Relaxed surfaces of WNb3C4 (Pm-3m)

Miller indices refer to the conventional cell with roughly a = 4.5 Å. A slab's termination, or an adsorbate's site, needn't be the most stable one. Unless it was free, the lattice is the bulk crystal's, which may come from another functional.

A (100) slab (8 C, 6 Nb and 2 W atoms), relaxed in RPBE with the first 8 atoms held:
16
Lattice="4.4726 0 0 0 4.4726 0 0 0 21.4888" pbc="T T F"
C 2.236 0 6.073
C 0 2.236 6.073
W 0 0 6.319
Nb 2.236 2.236 6.258
C 0 0 8.376
Nb 2.236 0 8.376
Nb 0 2.236 8.376
C 2.236 2.236 8.376
W 0 0 10.591
C 2.236 0 10.637
C 0 2.236 10.637
Nb 2.236 2.236 10.566
Nb 2.236 0 12.718
Nb 0 2.236 12.718
C 0 0 12.861
C 2.236 2.236 12.91

A (100) slab with CO added as an adsorbate (17 C, 12 Nb, 1 O and 4 W atoms), relaxed in RPBE with the first 16 atoms held:
34
Lattice="4.4726 4.4726 0 -4.4726 4.4726 0 0 0 21.4888" pbc="T T F"
C 0 0 6.129
C -2.236 2.236 6.071
C 2.236 2.236 6.071
C 0 4.473 6.129
Nb 0 2.236 6.272
Nb -2.236 4.473 6.272
Nb 2.236 4.473 6.272
Nb 0 6.709 6.272
W 0 0 8.376
Nb -2.236 2.236 8.376
C 0 2.236 8.376
Nb 2.236 2.236 8.376
C -2.236 4.473 8.376
W 0 4.473 8.376
C 2.236 4.473 8.376
C 0 6.709 8.376
Nb 0.008 2.171 10.576
C -4.468 4.47 10.568
Nb -2.305 4.464 10.639
C -0.009 4.481 10.643
Nb 2.303 4.468 10.574
Nb 0.012 6.779 10.64
C -2.226 2.227 10.652
C 2.234 2.241 10.651
Nb -2.16 2.16 12.739
Nb 2.191 2.29 12.739
W -0.071 4.541 12.663
C 0.016 2.259 12.878
W -4.357 4.371 12.868
C -2.171 4.462 12.932
C 2.218 4.462 12.876
C 0.017 6.65 12.93
C -4.345 4.357 14.895
O -4.329 4.339 16.057

A (100) slab with CO added as an adsorbate (17 C, 12 Nb, 1 O and 4 W atoms), relaxed in RPBE with the first 16 atoms held:
34
Lattice="4.4726 4.4726 0 -4.4726 4.4726 0 0 0 21.4888" pbc="T T F"
C 0 2.236 6.073
C -2.236 4.473 6.073
C 2.236 4.473 6.073
C 0 6.709 6.073
W 0 0 6.319
Nb -2.236 2.236 6.258
Nb 2.236 2.236 6.258
W 0 4.473 6.319
C 0 0 8.376
C -2.236 2.236 8.376
Nb 0 2.236 8.376
C 2.236 2.236 8.376
Nb -2.236 4.473 8.376
C 0 4.473 8.376
Nb 2.236 4.473 8.376
Nb 0 6.709 8.376
C 0 2.236 10.647
Nb -2.236 2.287 10.606
W -4.343 4.472 10.649
C -2.236 4.472 10.581
Nb -2.236 6.657 10.606
C 0 6.708 10.647
W -0.131 4.472 10.659
C 2.237 4.472 10.65
Nb 0 2.236 12.733
Nb 2.237 4.472 12.714
Nb 0.001 6.708 12.733
Nb -2.235 4.471 12.844
C 2.237 2.257 12.904
C 0.028 4.472 12.886
C 4.447 4.472 12.881
C 2.237 6.686 12.903
C -2.227 4.466 15.039
O -2.219 4.461 16.193
